Relaxed point defects in Al9ScC2Rb2Se12 (P-4m2)

Each is one defect in a periodic cell, named by the atoms that it adds and removes. Nearby atoms may have rearranged, and its site needn't be the most stable one. Unless it was free, the lattice is the bulk crystal's, which may come from another functional.

B in place of one C atom (Al18BC3Rb4Sc2Se24, charge -1), relaxed in r2SCAN:
52
Lattice="-7.4722 -7.4722 0 7.4722 -7.4722 0 0 -7.4722 10.5287" pbc="T T T"
Se -1.786 -9.291 -0.001
Se -1.855 -5.692 0.038
Al -0.007 -0.009 0.004
Se -1.794 -13.114 0.073
Se 1.699 -13.052 0.13
Se 1.773 -5.621 0.094
Al -3.729 -9.047 1.443
Al 3.733 -9.048 1.447
Al -3.767 -5.854 1.481
Al 3.726 -5.854 1.486
Se -0.005 -15.112 2.527
Se -0.011 -7.546 2.531
Se -3.753 -11.167 2.605
Se 3.748 -11.171 2.607
C -3.746 -7.465 2.617
C 3.73 -7.464 2.621
Rb -0.015 -3.746 2.611
Rb -0.006 -11.176 2.686
Al -2.111 -14.958 3.733
Al 2.101 -14.983 3.734
Al 2.104 -7.471 3.735
Al -2.12 -7.448 3.734
Se -1.841 -13.063 5.159
Se 1.887 -13.113 5.198
Se 1.866 -5.593 5.228
Se -1.822 -5.534 5.182
Se -1.909 -16.782 5.312
Se 1.852 -16.826 5.291
Sc -3.719 -11.199 5.278
Sc 3.708 -11.2 5.279
Se -1.925 -9.253 5.289
Se 1.874 -9.295 5.266
Al 0.008 -12.867 6.732
Al -0.018 -17.039 6.803
Al -0.016 -9.497 6.776
Al 0.002 -5.333 6.764
C -0.013 -18.672 7.905
Rb -3.734 -14.93 7.879
Rb 3.719 -14.937 7.897
Se -3.793 -11.308 7.942
Se 3.771 -11.313 7.936
B -0.013 -11.197 7.874
Se -0.005 -14.954 7.998
Se -0.017 -7.381 8.005
Al -1.601 -18.696 9.072
Al 1.576 -18.679 9.071
Al -1.636 -11.226 9.084
Al 1.616 -11.202 9.076
Se -5.59 -16.67 10.452
Se 1.822 -16.719 10.488
Se 5.628 -16.731 10.51
Al 0 -14.926 10.526

B in place of one C atom (Al18BC3Rb4Sc2Se24, charge +1), loosely relaxed in r2SCAN:
52
Lattice="-7.4722 -7.4722 0 7.4722 -7.4722 0 0 -7.4722 10.5287" pbc="T T T"
Se -1.709 -5.575 0.026
Al 0.015 -14.917 0.061
Se 1.8 -5.634 0.122
Se -1.632 -13.013 0.197
Al -3.683 -9.016 1.41
Al 3.744 -9.047 1.417
Al 3.832 -5.798 1.417
Al -3.74 -5.787 1.453
Se 0.016 -15.08 2.535
C 3.775 -7.423 2.544
Rb -0.024 -3.641 2.479
Se -3.752 -11.138 2.583
Se 0.018 -7.746 2.557
C -3.705 -7.423 2.565
Rb 0.088 -11.25 2.673
Se 3.657 -11.116 2.663
Al 2.102 -7.129 3.451
Al 2.14 -15.065 3.696
Al -2.112 -14.936 3.729
Al -2.118 -7.359 3.726
Se -1.766 -12.962 5.041
Se -1.687 -5.361 5.005
Se -5.814 -9.551 5.114
Sc -3.797 -11.256 5.225
Se 2.046 -13.336 5.299
Sc 3.691 -11.268 5.356
Se 5.337 -9.193 5.416
Se -2.27 -9.092 5.365
Se 2.027 -5.907 5.439
Se 1.354 -10.064 6.089
Al 0.037 -12.974 6.616
Al -0.007 -5.297 6.714
Al -0.088 -17.035 6.755
Al -0.595 -9.244 6.972
B 0.231 -11.153 7.668
C 0.036 -18.655 7.866
Se -3.699 -11.29 7.877
Se -0.033 -14.955 7.968
Rb 3.57 -14.958 8.029
Rb -3.698 -14.928 8.008
Se 3.88 -11.483 7.991
Se -0.25 -7.239 8.092
Al 1.639 -18.655 9.014
Al -1.523 -11.157 8.955
Al -1.505 -18.7 9.09
Al 1.763 -11.198 9.135
Se -5.571 -16.652 10.429
Se 1.821 -20.565 10.518
Se -1.774 -16.728 10.483
Se 1.83 -16.733 10.479
Al 0.014 -14.95 10.486
Se -1.8 -9.262 10.467

B in place of one C atom (Al18BC3Rb4Sc2Se24, charge +3), loosely relaxed in r2SCAN:
52
Lattice="-7.4722 -7.4722 0 7.4722 -7.4722 0 0 -7.4722 10.5287" pbc="T T T"
Al 0.038 -14.903 0.034
Al 0.022 -7.516 0.025
Se -1.723 -5.601 0.085
Se 1.762 -5.64 0.224
Al -3.666 -9.041 1.401
Al 3.743 -9.032 1.438
Al 3.871 -5.803 1.41
Al -3.761 -5.798 1.462
Se 0.006 -14.955 2.527
Rb 0.031 -11.302 2.471
Rb -0.076 -3.576 2.485
Se -3.625 -11.154 2.575
Se 0.025 -7.828 2.594
C -3.711 -7.443 2.553
C 3.795 -7.403 2.552
Se 3.606 -11.11 2.664
Al 2.103 -7.087 3.425
Al 2.134 -15.079 3.668
Al -2.112 -7.367 3.704
Al -2.11 -14.894 3.752
Se -1.634 -5.376 4.99
Se -1.679 -12.883 5.087
Se -5.84 -9.548 5.055
Sc -3.805 -11.238 5.209
Se 2.106 -13.31 5.278
Sc 3.815 -11.283 5.301
Se -2.141 -16.615 5.429
Se -5.419 -13.355 5.416
Se -2.4 -9.006 5.43
Se 1.11 -10.306 6.186
Al 0.141 -13.06 6.598
Al -0.078 -17.014 6.736
Al 0.032 -5.282 6.7
Al -0.785 -9.208 7.045
C 0.039 -18.635 7.846
B 0.159 -11.087 7.757
Se -3.727 -11.301 7.868
Rb -3.645 -14.892 8.048
Se 0.016 -14.943 8.01
Se 3.844 -11.347 7.951
Se 0.104 -7.312 8.026
Rb 3.576 -14.876 8.095
Al -1.503 -18.683 9.05
Al 1.625 -18.643 9.015
Al -1.665 -11.189 9.072
Al 1.814 -11.311 9.207
Se -5.614 -16.71 10.446
Se -1.734 -20.611 10.475
Se -1.762 -16.742 10.468
Se 1.851 -16.725 10.47
Se -5.649 -13.102 10.499
Se -1.808 -9.241 10.45

B in place of one C atom (Al18BC3Rb4Sc2Se24, atomic moments summing to 0.5 μB), loosely relaxed in r2SCAN:
52
Lattice="-7.4722 -7.4722 0 7.4722 -7.4722 0 0 -7.4722 10.5287" pbc="T T T"
Al -0.004 -14.929 0.002
Se 1.773 -13.118 0.012
Se 5.609 -9.199 0.037
Se -1.765 -13.097 0.089
Se 1.792 -5.684 0.137
Se -1.789 -5.634 0.053
Al -3.726 -9.065 1.418
Al -3.757 -5.848 1.444
Al 3.697 -9.058 1.493
Al 3.756 -5.863 1.516
Se -0.002 -15.043 2.527
Se -0.007 -7.587 2.529
Se -3.74 -11.179 2.609
Rb 0.014 -11.2 2.621
Se 3.713 -11.191 2.616
C -3.74 -7.466 2.569
Rb 0.01 -3.72 2.619
C 3.725 -7.47 2.657
Al 2.113 -15.006 3.693
Al -2.115 -7.412 3.687
Al -2.102 -14.944 3.752
Al 2.087 -7.482 3.76
Se -1.789 -13.018 5.147
Se -1.785 -5.498 5.136
Se 1.979 -13.172 5.214
Se -5.663 -9.385 5.23
Se -5.58 -13.123 5.311
Sc -3.746 -11.224 5.274
Sc 3.726 -11.179 5.286
Se 1.799 -9.346 5.26
Se -2.033 -9.198 5.273
Se -1.95 -16.716 5.378
Al 0.106 -12.888 6.639
Al -0.154 -9.487 6.682
Al -0.015 -17.028 6.797
Al -0.018 -5.348 6.773
C -0.01 -18.67 7.903
Rb 3.703 -14.951 7.927
Rb -3.75 -14.926 7.919
Se 3.754 -11.331 7.943
Se -3.757 -11.233 7.944
B 0.002 -11.212 7.901
Se 0.018 -14.922 7.991
Se -0.086 -7.433 7.995
Al -1.602 -18.698 9.071
Al 1.589 -18.666 9.061
Al 1.663 -11.297 9.174
Al -1.668 -11.114 9.175
Se -5.625 -16.71 10.462
Se -1.814 -16.725 10.469
Se 1.807 -16.733 10.509
Al -0.003 -14.945 10.526

B in place of one C atom (Al18BC3Rb4Sc2Se24, charge +2, atomic moments summing to 0.6 μB), loosely relaxed in r2SCAN:
52
Lattice="-7.4722 -7.4722 0 7.4722 -7.4722 0 0 -7.4722 10.5287" pbc="T T T"
Al 0.034 -14.908 0.047
Se 1.806 -13.086 0.004
Al 0.02 -7.492 -0.001
Se -1.707 -5.58 0.063
Se 1.768 -5.618 0.198
Al -3.669 -9.034 1.404
Al 3.75 -9.037 1.421
Al 3.853 -5.793 1.414
Al -3.746 -5.79 1.45
Se 0 -15.004 2.528
Rb 0.031 -11.307 2.54
C -3.709 -7.432 2.549
C 3.788 -7.411 2.543
Rb -0.064 -3.607 2.476
Se -3.637 -11.147 2.59
Se 0.017 -7.818 2.583
Se 3.611 -11.111 2.662
Al 2.102 -7.101 3.428
Al 2.136 -15.087 3.671
Al -2.112 -14.908 3.743
Al -2.119 -7.362 3.709
Se -5.855 -9.577 5.044
Se -1.645 -5.378 5.009
Se -1.712 -12.93 5.084
Sc -3.79 -11.246 5.221
Se 2.102 -13.366 5.316
Sc 3.751 -11.276 5.317
Se -2.13 -16.633 5.423
Se -2.387 -8.993 5.44
Se 2.028 -5.892 5.428
Se 1.145 -10.265 6.073
Al 0.112 -13.022 6.614
Al -0.076 -17.02 6.743
Al 0.018 -5.287 6.729
Al -0.703 -9.206 7.023
B 0.193 -11.109 7.706
C 0.038 -18.634 7.865
Se -3.721 -11.301 7.873
Se 0.001 -14.954 7.997
Rb -3.668 -14.919 8.036
Se 3.845 -11.359 7.959
Rb 3.592 -14.876 8.096
Se 0.103 -7.299 8.054
Al 1.632 -18.644 9.025
Al -1.612 -11.179 9.018
Al -1.512 -18.685 9.064
Al 1.786 -11.249 9.181
Se -1.805 -9.239 10.437
Se -1.727 -20.593 10.527
Se -5.6 -16.691 10.476
Se -1.761 -16.733 10.471
Se 1.844 -16.71 10.466
